Relaxed crystal structures

LiMnAs (P4/nmm), relaxed in PBE:
{"group": "P4/nmm", "origin": 1, "cell": {"a": 4.146, "c": 6.113}, "sites": [["Mn", "2a", 0, 0, 0], ["As", "2c", 0, 0.5, 0.2342], ["Li", "2b", 0, 0, 0.5]]}
